Relaxed point defects in BaZnS2 (C2/c)

Each is one defect in a periodic cell, named by the atoms that it adds and removes. Nearby atoms may have rearranged, and its site needn't be the most stable one. Unless it was free, the lattice is the bulk crystal's, which may come from another functional.

One S vacancy (Ba12S23Zn12, charge +2), loosely relaxed in r2SCAN+rVV10:
47
Lattice="0 -11.1392 0 1.0824 -5.5696 -10.0008 10.5421 -5.5696 0.6595" pbc="T T T"
S 5.869 -9.986 -8.982
S 9.226 -15.4 -8.808
Zn 3.99 -11.339 -8.516
Ba 4.188 -7.301 -8.499
Zn 7.434 -16.838 -8.382
Ba 7.291 -12.835 -8.297
Zn 10.849 -11.621 -8.191
Ba 10.964 -18.069 -8.088
S 2.224 -9.861 -8.081
S 5.509 -15.531 -7.929
S 9.629 -9.758 -7.768
S 1.361 -6.65 -6.98
S 8.098 -17.989 -6.462
S 4.638 -12.405 -6.525
Zn 2.841 -10.958 -6.106
Ba 2.881 -15.065 -5.969
Zn 6.31 -16.549 -5.932
Ba 6.374 -9.565 -5.847
Ba 9.906 -15.032 -5.662
Zn 10.043 -10.834 -5.722
S 1.043 -12.353 -5.563
S 8.251 -12.292 -5.298
S 4.555 -6.815 -5.304
S 3.516 -9.831 -4.168
S 7.029 -15.374 -4.037
S 10.619 -9.846 -3.709
Zn 1.756 -11.222 -3.649
Ba 1.743 -7.147 -3.607
Ba 5.319 -12.701 -3.456
Ba 8.686 -7.17 -3.36
Zn 5.258 -5.66 -3.411
Zn 8.84 -11.294 -3.251
S 7.021 -9.895 -2.769
S 3.444 -4.27 -2.788
S 10.429 -15.399 -2.48
S 2.35 -12.208 -1.499
Zn 0.348 -11.235 -1.459
S 5.944 -6.815 -1.507
S 9.444 -12.374 -1.268
Ba 0.608 -3.979 -1.227
Ba 4.286 -9.576 -1.119
Zn 4.081 -5.551 -0.93
Ba 7.553 -15.113 -0.79
Zn 7.639 -10.997 -0.79
S 2.307 -7.063 -0.374
S 5.825 -12.431 -0.336
S 9.202 -6.971 -0.136

One S vacancy (Ba12S23Zn12, charge -2), relaxed in r2SCAN+rVV10:
47
Lattice="0 -11.1392 0 1.0824 -5.5696 -10.0008 10.5421 -5.5696 0.6595" pbc="T T T"
S 5.759 -9.906 -9.05
S 9.254 -15.467 -8.87
Zn 1.269 -15.715 -8.614
Ba 7.748 -12.679 -8.459
Zn 4.032 -11.403 -8.501
Ba 3.898 -7.242 -8.477
Zn 7.468 -16.888 -8.378
Ba 11.036 -18.302 -8.12
S 2.199 -9.992 -8.089
S 5.623 -15.499 -7.902
S 9.23 -9.891 -7.759
S 1.291 -6.905 -6.753
S 4.754 -12.376 -6.519
S 8.18 -17.929 -6.426
Zn 2.88 -11.018 -6.052
Ba 2.964 -15.075 -5.954
Ba 6.525 -9.63 -5.96
Zn 6.355 -16.547 -5.914
Zn 10.119 -10.973 -5.913
Ba 9.966 -15.078 -5.739
S 1.143 -12.451 -5.522
S 8.199 -12.416 -5.292
S 4.667 -6.915 -5.347
S 3.474 -9.87 -4.113
S 6.899 -15.364 -3.974
S 10.491 -9.86 -3.808
Ba 1.659 -7.214 -3.645
Zn 1.63 -11.253 -3.535
Ba 5.108 -12.739 -3.382
Zn 5.182 -5.707 -3.421
Zn 8.772 -11.323 -3.338
Ba 8.712 -7.136 -3.307
S 6.896 -9.968 -2.801
S 3.306 -4.39 -2.823
S 10.348 -15.453 -2.679
S 2.322 -12.284 -1.561
S 5.819 -6.879 -1.52
S 9.434 -12.367 -1.31
Ba 0.469 -3.88 -1.262
Zn 0.324 -10.847 -0.958
Ba 4.111 -9.611 -1.026
Zn 4 -5.546 -0.931
Ba 7.754 -15.17 -0.813
Zn 7.594 -11.027 -0.843
S 2.279 -7.084 -0.371
S 9.207 -6.981 -0.351
S 5.827 -12.489 -0.305

One S vacancy (Ba12S23Zn12, charge +1, atomic moments summing to 0.5 μB), loosely relaxed in r2SCAN+rVV10:
47
Lattice="0 -11.1392 0 1.0824 -5.5696 -10.0008 10.5421 -5.5696 0.6595" pbc="T T T"
S 5.828 -9.95 -9.017
S 9.259 -15.44 -8.812
Ba 4.098 -7.264 -8.555
Zn 3.997 -11.345 -8.521
Zn 7.45 -16.858 -8.36
Ba 7.464 -12.745 -8.327
Zn 11.069 -11.25 -8.293
Ba 10.958 -18.176 -8.093
S 2.206 -9.888 -8.073
S 5.564 -15.499 -7.925
S 9.376 -9.779 -7.698
S 1.308 -6.631 -6.999
S 4.676 -12.407 -6.543
S 8.126 -17.946 -6.405
Zn 2.863 -10.985 -6.1
Ba 2.879 -15.092 -5.997
Zn 6.32 -16.528 -5.923
Ba 6.391 -9.561 -5.875
Ba 9.932 -15.052 -5.668
Zn 9.982 -10.898 -5.743
S 1.066 -12.394 -5.595
S 8.212 -12.363 -5.251
S 4.569 -6.831 -5.35
S 3.505 -9.849 -4.165
S 7 -15.38 -4
S 10.583 -9.867 -3.726
Zn 1.727 -11.277 -3.635
Ba 1.721 -7.163 -3.632
Ba 5.258 -12.717 -3.435
Zn 5.241 -5.695 -3.425
Zn 8.809 -11.31 -3.253
Ba 8.746 -7.151 -3.272
S 6.995 -9.903 -2.764
S 3.404 -4.323 -2.838
S 10.449 -15.454 -2.49
S 2.374 -12.306 -1.612
S 5.91 -6.839 -1.51
S 9.44 -12.387 -1.271
Zn 0.5 -11.014 -1.193
Ba 0.563 -3.944 -1.217
Ba 4.237 -9.587 -1.099
Zn 4.059 -5.541 -0.945
Ba 7.611 -15.152 -0.807
Zn 7.628 -11.005 -0.792
S 2.289 -7.052 -0.389
S 5.839 -12.452 -0.312
S 9.239 -6.921 -0.125

One S vacancy (Ba12S23Zn12, charge -1, atomic moments summing to 0.4 μB), relaxed in r2SCAN+rVV10:
47
Lattice="0 -11.1392 0 1.0824 -5.5696 -10.0008 10.5421 -5.5696 0.6595" pbc="T T T"
S 5.773 -9.924 -9.052
S 9.273 -15.476 -8.824
Zn 1.127 -15.944 -8.683
Zn 4.017 -11.391 -8.517
Ba 3.975 -7.243 -8.53
Zn 7.467 -16.885 -8.366
Ba 7.708 -12.704 -8.427
Ba 11.013 -18.285 -8.092
S 2.208 -9.948 -8.067
S 5.613 -15.488 -7.921
S 9.241 -9.869 -7.726
S 1.292 -6.727 -6.909
S 4.727 -12.395 -6.536
S 8.156 -17.93 -6.406
Zn 2.884 -11.014 -6.068
Ba 2.93 -15.071 -5.995
Zn 6.341 -16.527 -5.923
Ba 6.456 -9.599 -5.933
Zn 9.997 -10.978 -5.835
Ba 9.977 -15.083 -5.691
S 1.1 -12.411 -5.548
S 4.624 -6.874 -5.373
S 8.189 -12.43 -5.249
S 3.491 -9.854 -4.141
S 6.943 -15.378 -3.976
S 10.509 -9.869 -3.788
Ba 1.689 -7.153 -3.684
Zn 1.674 -11.257 -3.566
Ba 5.168 -12.74 -3.401
Zn 5.194 -5.702 -3.436
Zn 8.77 -11.321 -3.289
Ba 8.712 -7.161 -3.291
S 3.336 -4.363 -2.855
S 6.918 -9.951 -2.772
S 10.431 -15.435 -2.531
S 2.356 -12.319 -1.604
S 5.83 -6.87 -1.528
S 9.43 -12.381 -1.29
Ba 0.477 -3.915 -1.235
Ba 4.135 -9.589 -1.052
Zn 0.411 -11.012 -0.987
Zn 4.008 -5.538 -0.953
Ba 7.713 -15.19 -0.816
Zn 7.603 -11.025 -0.805
S 2.262 -7.055 -0.398
S 5.827 -12.482 -0.3
S 9.199 -6.985 -0.322

One Ba vacancy (Ba11S24Zn12, charge -2), relaxed in r2SCAN+rVV10:
47
Lattice="0 -11.1392 0 1.0824 -5.5696 -10.0008 10.5421 -5.5696 0.6595" pbc="T T T"
S 2.344 -15.52 -9.323
S 5.83 -9.864 -9.09
S 9.213 -15.297 -8.899
Zn 3.977 -11.3 -8.594
Ba 4.049 -7.095 -8.568
Zn 7.587 -16.86 -8.319
Ba 7.507 -12.674 -8.335
Zn 11.048 -11.295 -8.122
S 2.352 -9.74 -8.015
S 5.73 -15.435 -7.82
S 9.204 -9.959 -7.583
S 1.13 -6.857 -6.819
S 4.665 -12.37 -6.603
S 8.123 -17.99 -6.368
Ba 2.673 -14.978 -6.275
Zn 2.863 -10.959 -6.103
Zn 6.362 -16.557 -5.865
Ba 9.975 -15.297 -5.855
Ba 6.366 -9.539 -5.908
Zn 9.862 -11.044 -5.659
S 1.062 -12.338 -5.595
S 4.553 -6.853 -5.411
S 8.088 -12.503 -5.171
S 3.536 -9.867 -4.119
S 7.051 -15.472 -3.881
S 10.529 -9.849 -3.74
Ba 1.709 -7.136 -3.696
Zn 1.74 -11.309 -3.645
Ba 5.239 -12.79 -3.451
Zn 5.233 -5.743 -3.458
Zn 8.733 -11.311 -3.266
Ba 8.759 -7.14 -3.207
S 3.417 -4.335 -3.027
S 6.933 -9.877 -2.794
S 10.486 -15.427 -2.51
S 2.396 -12.489 -1.736
S 5.924 -6.844 -1.503
S 9.415 -12.336 -1.315
Zn 0.614 -11.044 -1.245
Ba 0.507 -4.159 -1.076
Ba 4.117 -9.542 -1
Zn 4.115 -5.414 -1.043
Zn 7.617 -10.951 -0.805
Ba 7.81 -14.966 -0.63
S 2.357 -6.859 -0.54
S 5.817 -12.371 -0.305
S 9.349 -6.864 -0.085

One Zn vacancy (Ba12S24Zn11, charge -2), loosely relaxed in r2SCAN+rVV10:
47
Lattice="0 -11.1392 0 1.0824 -5.5696 -10.0008 10.5421 -5.5696 0.6595" pbc="T T T"
S 2.354 -15.418 -9.186
S 5.748 -9.798 -9.078
S 9.388 -15.494 -8.857
Zn 4.024 -11.285 -8.537
Ba 3.794 -7.124 -8.483
Zn 7.539 -16.856 -8.368
Ba 7.758 -12.703 -8.419
Ba 11.054 -18.388 -8.116
S 2.175 -9.927 -8.04
S 5.809 -15.381 -7.823
S 9.194 -9.86 -7.721
S 1.247 -6.889 -6.661
S 4.684 -12.386 -6.596
S 8.237 -17.912 -6.403
Ba 2.828 -15.161 -6.135
Zn 2.894 -10.976 -6.057
Zn 10.028 -11.048 -5.979
Ba 6.52 -9.568 -6
Zn 6.436 -16.506 -5.89
Ba 9.974 -15.072 -5.64
S 1.098 -12.388 -5.56
S 4.696 -6.864 -5.396
S 8.128 -12.414 -5.27
S 3.527 -9.875 -4.099
S 7.035 -15.406 -3.912
S 10.522 -9.845 -3.82
Ba 1.749 -7.169 -3.612
Zn 1.696 -11.275 -3.548
Ba 5.23 -12.669 -3.446
Zn 8.781 -11.277 -3.358
Zn 5.238 -5.705 -3.449
Ba 8.719 -7.165 -3.271
S 3.435 -4.276 -2.993
S 6.948 -9.886 -2.804
S 10.482 -15.431 -2.426
S 2.361 -12.401 -1.633
S 5.788 -6.851 -1.496
S 9.386 -12.383 -1.339
Ba 0.52 -3.935 -1.269
Zn 4.041 -5.363 -1.009
Zn 0.452 -11.051 -0.926
Ba 3.958 -9.558 -0.901
Ba 7.654 -15.161 -0.768
Zn 7.589 -10.976 -0.845
S 2.245 -6.778 -0.496
S 5.806 -12.399 -0.305
S 9.24 -6.907 -0.244

One Zn vacancy (Ba12S24Zn11, charge -1, atomic moments summing to 0.7 μB), loosely relaxed in r2SCAN+rVV10:
47
Lattice="0 -11.1392 0 1.0824 -5.5696 -10.0008 10.5421 -5.5696 0.6595" pbc="T T T"
S 2.365 -15.379 -9.205
S 5.842 -9.827 -9.039
S 9.364 -15.514 -8.806
Zn 4.06 -11.254 -8.55
Ba 3.854 -7.084 -8.503
Zn 7.547 -16.944 -8.387
Ba 7.659 -12.749 -8.399
Ba 11.194 -18.27 -8.166
S 2.241 -9.87 -8.027
S 5.823 -15.456 -7.831
S 9.297 -9.667 -7.605
S 1.207 -6.835 -6.705
S 4.644 -12.446 -6.629
S 8.2 -18.196 -6.516
Ba 2.808 -15.151 -6.123
Zn 2.866 -11.022 -6.071
Zn 6.405 -16.639 -5.943
Ba 6.305 -9.63 -5.89
Zn 10.014 -10.978 -5.847
Ba 9.998 -15.045 -5.647
S 1.038 -12.379 -5.601
S 4.628 -6.892 -5.395
S 8.113 -12.357 -5.267
S 3.517 -9.927 -4.113
S 7.121 -15.522 -4.035
S 10.55 -9.851 -3.745
Zn 1.661 -11.302 -3.575
Ba 1.734 -7.148 -3.625
Ba 5.251 -12.712 -3.461
Zn 5.254 -5.724 -3.473
Zn 8.763 -11.259 -3.314
Ba 8.731 -7.151 -3.249
S 3.505 -4.249 -3.001
S 6.953 -9.862 -2.765
S 10.506 -15.405 -2.423
S 2.312 -12.41 -1.649
S 5.811 -6.839 -1.51
S 9.38 -12.378 -1.321
Ba 0.485 -3.901 -1.227
Zn 4.101 -5.319 -1.009
Zn 0.452 -11.031 -0.928
Ba 3.974 -9.539 -0.933
Ba 7.658 -15.14 -0.843
Zn 7.581 -10.979 -0.819
S 2.277 -6.708 -0.527
S 5.785 -12.409 -0.35
S 9.176 -6.808 -0.136

One interstitial S atom (Ba12S25Zn12, charge -2), loosely relaxed in r2SCAN+rVV10:
49
Lattice="0 -11.1392 0 1.0824 -5.5696 -10.0008 10.5421 -5.5696 0.6595" pbc="T T T"
S 2.434 -15.579 -9.263
S 5.848 -9.815 -9.111
S 9.13 -15.213 -8.791
Ba 7.109 -12.852 -8.606
Zn 4.034 -11.167 -8.565
Ba 4.028 -7.146 -8.556
Ba 0.937 -12.825 -8.528
Zn 7.569 -16.866 -8.357
Zn 11.022 -11.283 -8.102
S 2.216 -9.818 -8.024
S 5.621 -15.588 -7.865
S 9.485 -9.619 -7.657
S 1.065 -6.814 -6.769
S 4.417 -12.521 -6.701
S 8.213 -17.983 -6.418
Zn 2.791 -10.97 -6.056
Zn 6.292 -16.753 -5.965
Ba 2.802 -15.27 -6.04
Ba 6.414 -9.453 -6.009
S 7.806 -12.082 -5.905
Ba 9.628 -14.934 -5.695
Zn 9.793 -10.936 -5.73
S 1.052 -12.44 -5.476
S 4.43 -6.97 -5.481
S 3.572 -9.924 -4.149
S 6.911 -15.653 -4.043
S 10.511 -9.842 -3.719
Ba 5.626 -12.819 -3.642
Zn 1.875 -11.442 -3.574
Zn 5.091 -5.876 -3.558
Ba 1.352 -7.255 -3.508
S 8.755 -13.358 -3.243
Zn 8.77 -11.183 -3.195
Ba 8.755 -7.098 -3.223
S 3.4 -4.354 -2.984
S 6.992 -9.851 -2.751
S 10.603 -15.647 -2.407
S 5.907 -6.876 -1.651
S 2.535 -12.534 -1.646
Zn 0.675 -11.189 -1.152
Ba 4.151 -9.703 -1.098
Zn 4.18 -5.391 -1.074
Ba 0.583 -3.903 -1.132
Ba 7.865 -14.943 -0.773
Zn 7.699 -10.933 -0.725
S 9.688 -12.079 -0.591
S 5.894 -12.387 -0.355
S 2.536 -6.93 -0.442
S 9.305 -6.863 -0.029

One interstitial S atom (Ba12S25Zn12, charge -1, atomic moments summing to 0.7 μB), loosely relaxed in r2SCAN+rVV10:
49
Lattice="0 -11.1392 0 1.0824 -5.5696 -10.0008 10.5421 -5.5696 0.6595" pbc="T T T"
S 2.344 -15.501 -9.248
S 5.813 -9.844 -9.102
S 9.269 -15.366 -8.746
Ba 7.397 -12.776 -8.576
Zn 4.023 -11.27 -8.566
Ba 4.016 -7.15 -8.554
Zn 7.556 -16.891 -8.344
Zn 11.022 -11.308 -8.117
S 2.227 -9.856 -8.03
Ba 11.162 -18.333 -7.915
S 5.694 -15.518 -7.878
S 9.292 -9.814 -7.712
S 1.087 -6.821 -6.786
S 4.563 -12.459 -6.639
S 8.178 -18.048 -6.408
Ba 2.89 -15.191 -6.089
Zn 2.843 -10.98 -6.074
Zn 6.317 -16.709 -5.967
Ba 6.349 -9.547 -5.985
Ba 9.783 -15.065 -5.677
S 7.878 -12.253 -5.688
Zn 9.813 -10.964 -5.712
S 1.073 -12.411 -5.521
S 4.476 -6.935 -5.472
S 3.544 -9.887 -4.135
S 6.949 -15.601 -4.048
S 10.564 -9.798 -3.774
Zn 1.832 -11.391 -3.591
Ba 1.522 -7.212 -3.589
Ba 5.447 -12.779 -3.545
Zn 5.133 -5.836 -3.54
S 8.759 -13.22 -3.326
Ba 8.749 -7.117 -3.233
Zn 8.831 -11.035 -3.1
S 3.429 -4.328 -2.991
S 6.961 -9.839 -2.717
S 10.551 -15.586 -2.419
S 2.494 -12.48 -1.654
S 5.897 -6.852 -1.611
Zn 0.647 -11.125 -1.16
Zn 4.129 -5.417 -1.051
Ba 0.65 -3.978 -1.141
Ba 4.094 -9.625 -1.036
Ba 7.738 -15.033 -0.83
S 9.635 -12.179 -0.782
Zn 7.66 -10.952 -0.717
S 2.413 -6.901 -0.486
S 5.875 -12.409 -0.339
S 9.338 -6.913 -0.056

One interstitial Ba atom (Ba13S24Zn12, charge +2), loosely relaxed in r2SCAN+rVV10:
49
Lattice="0 -11.1392 0 1.0824 -5.5696 -10.0008 10.5421 -5.5696 0.6595" pbc="T T T"
S 2.388 -15.657 -9.13
S 9.338 -15.503 -8.961
S 5.866 -9.897 -9.043
Zn 4.113 -11.375 -8.588
Ba 4.123 -7.191 -8.616
Zn 7.586 -16.956 -8.384
Ba 11.25 -18.556 -8.315
Ba 7.564 -12.762 -8.293
S 2.399 -9.871 -8.099
Zn 11.014 -11.412 -8.046
S 5.831 -15.459 -7.885
S 9.333 -9.838 -7.674
S 4.69 -12.479 -6.65
S 0.842 -6.999 -6.682
S 8.186 -18.062 -6.406
Ba 10.235 -15.689 -6.227
Ba 3.007 -15.081 -6.12
Zn 2.948 -11.049 -6.128
Zn 6.485 -16.537 -5.955
Ba 6.164 -9.35 -5.958
Zn 9.861 -10.764 -5.66
S 1.157 -12.485 -5.646
S 4.594 -6.69 -5.44
S 7.726 -11.767 -5.198
S 3.517 -9.911 -4.165
S 7.086 -15.378 -4.001
Ba 9.421 -13.611 -3.86
Zn 1.783 -11.415 -3.653
S 10.602 -9.766 -3.7
Ba 2.14 -7.082 -3.652
Zn 5.289 -5.638 -3.457
Ba 5.18 -12.634 -3.428
Zn 8.595 -10.67 -3.228
Ba 8.764 -7.072 -3.168
S 3.489 -4.25 -2.962
S 6.781 -9.578 -2.598
S 10.612 -15.616 -2.235
S 2.433 -12.519 -1.706
S 5.876 -6.741 -1.515
S 9.341 -12.283 -1.324
Ba 0.593 -4.015 -1.211
Zn 0.636 -11.246 -1.045
Zn 4.1 -5.336 -1.006
Zn 7.463 -10.956 -0.86
Ba 4.014 -9.566 -0.941
Ba 7.485 -15.192 -0.662
S 2.325 -6.863 -0.542
S 5.794 -12.468 -0.322
S 9.306 -6.978 0.022

One interstitial Zn atom (Ba12S24Zn13, charge +2), loosely relaxed in r2SCAN+rVV10:
49
Lattice="0 -11.1392 0 1.0824 -5.5696 -10.0008 10.5421 -5.5696 0.6595" pbc="T T T"
S 2.295 -15.415 -9.308
S 9.402 -15.517 -9.013
S 5.765 -9.877 -9.026
Zn 4.056 -11.412 -8.576
Ba 4.049 -7.102 -8.576
Zn 7.574 -16.87 -8.371
Ba 7.595 -12.804 -8.301
Ba 11.048 -18.373 -8.185
Zn 11.068 -11.294 -8.119
S 2.339 -9.886 -8.125
S 5.814 -15.415 -7.84
S 9.241 -9.942 -7.476
S 1.301 -6.823 -6.861
S 4.813 -12.382 -6.588
S 8.267 -17.896 -6.387
Ba 3.001 -15.092 -6.16
Zn 2.982 -10.992 -6.16
Ba 10.202 -15.236 -5.995
Zn 6.506 -16.465 -5.881
Ba 6.396 -9.471 -5.915
S 1.166 -12.431 -5.712
Zn 10.09 -11.001 -5.602
S 4.715 -6.744 -5.374
S 8.359 -12.579 -5.085
S 3.554 -9.827 -4.214
S 7.041 -15.392 -3.792
Zn 1.8 -11.311 -3.791
S 10.651 -9.823 -3.672
Ba 1.841 -7.089 -3.738
Ba 5.178 -12.657 -3.41
Zn 5.218 -5.747 -3.362
Zn 8.781 -11.036 -3.256
Zn 8.785 -13.93 -3.248
Ba 8.778 -7.135 -3.242
S 3.462 -4.267 -2.942
S 6.909 -9.834 -2.825
S 10.521 -15.399 -2.69
S 2.307 -12.316 -1.781
S 9.2 -12.575 -1.416
S 5.851 -6.859 -1.438
Zn 0.518 -10.904 -1.263
Ba 0.629 -3.91 -1.236
Ba 4.029 -9.522 -0.992
Zn 4.039 -5.415 -0.989
Zn 7.473 -11.003 -0.89
S 2.212 -6.817 -0.562
Ba 7.352 -15.238 -0.498
S 5.723 -12.398 -0.295
S 9.297 -6.768 -0.095

One interstitial Zn atom (Ba12S24Zn13, charge +1, atomic moments summing to 0.5 μB), loosely relaxed in r2SCAN+rVV10:
49
Lattice="0 -11.1392 0 1.0824 -5.5696 -10.0008 10.5421 -5.5696 0.6595" pbc="T T T"
S 2.351 -15.44 -9.278
S 9.416 -15.547 -8.967
S 5.805 -9.887 -9.036
Zn 4.044 -11.371 -8.587
Ba 4.051 -7.128 -8.548
Zn 7.58 -16.892 -8.36
Ba 7.604 -12.79 -8.312
Ba 11.087 -18.355 -8.183
Zn 11.074 -11.286 -8.122
S 2.322 -9.868 -8.1
S 5.826 -15.425 -7.836
S 9.286 -9.866 -7.576
S 1.199 -6.821 -6.849
S 4.73 -12.429 -6.632
S 8.245 -17.944 -6.378
Ba 2.955 -15.125 -6.145
Zn 2.95 -11.006 -6.138
Zn 6.495 -16.492 -5.874
Ba 10.152 -15.247 -5.905
Ba 6.401 -9.506 -5.924
S 1.15 -12.436 -5.669
Zn 9.985 -10.969 -5.646
S 4.683 -6.771 -5.377
S 8.054 -12.281 -5.185
S 3.549 -9.875 -4.184
S 7.14 -15.354 -3.861
Ba 1.748 -7.196 -3.755
Zn 1.785 -11.357 -3.696
S 10.61 -9.816 -3.698
Zn 8.982 -13.764 -3.46
Ba 5.21 -12.654 -3.431
Zn 5.249 -5.709 -3.41
Zn 8.715 -10.986 -3.267
Ba 8.791 -7.103 -3.22
S 3.487 -4.262 -2.969
S 6.884 -9.756 -2.743
S 10.518 -15.522 -2.505
S 2.404 -12.418 -1.713
S 9.222 -12.53 -1.456
S 5.872 -6.811 -1.467
Zn 0.595 -11.04 -1.193
Ba 0.637 -3.952 -1.237
Ba 4.036 -9.524 -0.99
Zn 4.059 -5.395 -1.008
Zn 7.492 -10.993 -0.868
Ba 7.457 -15.213 -0.6
S 2.233 -6.807 -0.581
S 5.753 -12.417 -0.291
S 9.318 -6.857 -0.041

S in place of one Ba atom (Ba11S25Zn12, charge +2), loosely relaxed in r2SCAN+rVV10:
48
Lattice="0 -11.1392 0 1.0824 -5.5696 -10.0008 10.5421 -5.5696 0.6595" pbc="T T T"
S 1.754 -15.094 -9.293
S 5.939 -9.966 -8.996
S 9.238 -15.344 -8.922
Zn 4.003 -11.358 -8.535
Ba 4.31 -7.262 -8.518
Zn 7.586 -16.882 -8.384
Ba 7.322 -12.821 -8.395
S 10.62 -19.55 -8.153
Zn 11.023 -11.667 -8.138
S 5.606 -15.54 -7.95
S 2.378 -9.821 -7.921
S 9.303 -9.863 -7.472
S 1.338 -6.818 -6.881
S 4.677 -12.424 -6.553
S 8.09 -18.012 -6.442
Ba 2.901 -15.045 -6.152
Zn 2.851 -11.085 -6.042
Zn 6.358 -16.532 -5.937
Ba 9.996 -15.309 -5.87
Ba 6.239 -9.516 -5.824
Zn 10.145 -11.024 -5.58
S 8.202 -12.284 -5.394
S 1.065 -12.416 -5.344
S 4.534 -6.737 -5.33
S 7.063 -15.301 -4.07
S 3.518 -9.905 -4.111
S 10.643 -9.782 -3.73
Ba 1.813 -7.157 -3.636
Ba 5.256 -12.697 -3.463
Zn 1.741 -11.262 -3.476
Zn 5.237 -5.521 -3.464
Zn 8.747 -11.222 -3.397
Ba 8.696 -7.109 -3.28
S 3.43 -4.139 -2.853
S 7 -9.853 -2.78
S 10.418 -15.348 -2.555
S 5.964 -6.73 -1.605
S 9.519 -12.271 -1.513
S 2.283 -12.132 -1.378
Zn 0.351 -10.883 -1.263
Ba 4.3 -9.52 -1.08
Zn 4.131 -5.393 -1.004
Ba 0.545 -4.096 -1.002
Ba 7.623 -15.022 -0.832
Zn 7.699 -10.999 -0.825
S 2.42 -6.886 -0.49
S 5.896 -12.409 -0.377
S 9.178 -6.798 -0.097

S in place of one Ba atom (Ba11S25Zn12, charge -2), relaxed in r2SCAN+rVV10:
48
Lattice="0 -11.1392 0 1.0824 -5.5696 -10.0008 10.5421 -5.5696 0.6595" pbc="T T T"
S 2.1 -15.409 -9.406
S 5.766 -9.821 -9.058
S 9.139 -15.236 -8.864
S 1.055 -13.739 -8.734
Zn 3.91 -11.316 -8.597
Ba 4.091 -7.173 -8.482
Ba 7.289 -12.74 -8.384
Zn 7.549 -16.836 -8.34
Zn 10.917 -11.515 -8.138
S 2.288 -9.775 -8.015
S 5.588 -15.512 -7.877
S 9 -10.307 -7.564
S 1.191 -6.85 -6.84
S 4.639 -12.347 -6.573
S 8.12 -18.05 -6.461
Ba 2.6 -14.86 -6.299
Zn 2.833 -10.936 -6.081
Zn 6.334 -16.612 -5.922
Ba 9.945 -15.307 -5.85
Ba 6.369 -9.582 -5.884
Zn 9.881 -11.107 -5.614
S 1.046 -12.267 -5.451
S 4.554 -6.895 -5.378
S 8.123 -12.573 -5.056
S 3.536 -9.818 -4.115
S 7.033 -15.496 -3.993
S 10.521 -9.781 -3.808
Ba 1.718 -7.081 -3.689
Zn 1.756 -11.19 -3.578
Ba 5.29 -12.834 -3.451
Zn 5.225 -5.716 -3.473
Zn 8.746 -11.235 -3.259
Ba 8.694 -7.063 -3.24
S 3.415 -4.265 -3.025
S 6.935 -9.826 -2.793
S 10.426 -15.322 -2.518
S 2.407 -12.288 -1.571
S 5.979 -6.768 -1.523
Zn 0.454 -11.044 -1.35
S 9.52 -12.143 -1.303
Ba 4.192 -9.496 -1.072
Zn 4.192 -5.34 -1.051
Ba 0.61 -4.088 -1.086
Zn 7.648 -10.862 -0.799
S 2.488 -6.85 -0.59
Ba 8.086 -14.666 -0.313
S 5.87 -12.347 -0.349
S 9.339 -6.952 -0.15

S in place of one Ba atom (Ba11S25Zn12, charge -4), relaxed in r2SCAN+rVV10:
48
Lattice="0 -11.1392 0 1.0824 -5.5696 -10.0008 10.5421 -5.5696 0.6595" pbc="T T T"
S 2.25 -15.813 -9.438
S 8.981 -15.2 -9.018
S 5.866 -9.875 -9.035
Ba 4.168 -7.051 -8.553
Zn 3.994 -11.327 -8.522
Zn 7.559 -16.893 -8.36
Ba 7.331 -12.642 -8.359
S 11.085 -17.924 -8.073
Zn 11.02 -11.664 -8.145
S 5.649 -15.46 -7.878
S 2.597 -9.636 -7.813
S 9.2 -10.288 -7.538
Ba 1.956 -14.35 -6.906
S 1.023 -7.155 -6.816
S 4.531 -12.44 -6.513
S 7.94 -18.114 -6.438
Ba 10.034 -15.639 -6.133
Zn 6.243 -16.577 -5.921
Zn 2.867 -10.904 -5.932
Ba 6.26 -9.594 -5.906
Zn 9.869 -11.309 -5.634
S 4.49 -6.885 -5.412
S 7.887 -12.505 -5.185
S 1.043 -12.133 -5.194
S 7.046 -15.572 -3.994
S 3.603 -9.707 -4.048
S 10.483 -9.741 -4.011
Ba 1.742 -7.006 -3.775
Zn 8.611 -11.073 -3.5
Zn 5.215 -5.799 -3.46
Ba 5.247 -13.039 -3.435
Zn 1.874 -11.038 -3.409
Ba 8.705 -7.035 -3.147
S 3.398 -4.417 -2.913
S 6.876 -9.745 -2.845
S 10.502 -15.3 -2.331
S 2.61 -12.447 -1.697
S 9.491 -12.042 -1.663
S 5.957 -6.887 -1.519
Zn 0.571 -11.313 -1.334
Ba 4.21 -9.591 -1.007
Zn 4.223 -5.426 -0.987
Zn 7.629 -10.872 -0.93
Ba 0.468 -4.479 -0.671
S 5.988 -12.442 -0.365
S 2.536 -6.973 -0.448
S 9.45 -7.185 -0.134
Ba 8.671 -14.299 0.037

S in place of one Ba atom (Ba11S25Zn12, charge +1, atomic moments summing to 0.7 μB), relaxed in r2SCAN+rVV10:
48
Lattice="0 -11.1392 0 1.0824 -5.5696 -10.0008 10.5421 -5.5696 0.6595" pbc="T T T"
S 1.785 -15.123 -9.294
S 5.937 -9.955 -8.993
S 9.21 -15.323 -8.912
Zn 3.995 -11.346 -8.549
Ba 4.29 -7.299 -8.516
Zn 7.58 -16.877 -8.374
Ba 7.325 -12.809 -8.391
S 10.648 -19.555 -8.147
Zn 11.03 -11.665 -8.133
S 5.604 -15.528 -7.951
S 2.373 -9.805 -7.959
S 9.315 -9.873 -7.463
S 1.314 -6.83 -6.865
S 4.681 -12.407 -6.563
S 8.077 -18.016 -6.431
Ba 2.871 -15.008 -6.145
Zn 2.856 -11.044 -6.064
Zn 6.343 -16.531 -5.931
Ba 10.007 -15.323 -5.872
Ba 6.239 -9.505 -5.831
Zn 10.123 -11.025 -5.566
S 1.084 -12.396 -5.407
S 8.192 -12.305 -5.376
S 4.519 -6.736 -5.334
S 7.061 -15.311 -4.062
S 3.522 -9.88 -4.117
S 10.634 -9.811 -3.701
Ba 1.794 -7.145 -3.618
Ba 5.245 -12.723 -3.464
Zn 1.736 -11.259 -3.52
Zn 5.242 -5.533 -3.461
Zn 8.747 -11.248 -3.363
Ba 8.724 -7.102 -3.288
S 3.434 -4.148 -2.86
S 6.999 -9.85 -2.786
S 10.419 -15.366 -2.564
S 5.988 -6.722 -1.587
S 9.487 -12.296 -1.461
S 2.305 -12.145 -1.414
Zn 0.382 -10.884 -1.27
Ba 4.303 -9.491 -1.101
Zn 4.144 -5.394 -1.003
Ba 0.549 -4.122 -1.01
Ba 7.64 -15.004 -0.805
Zn 7.686 -10.991 -0.817
S 2.435 -6.897 -0.503
S 5.867 -12.394 -0.365
S 9.21 -6.809 -0.099
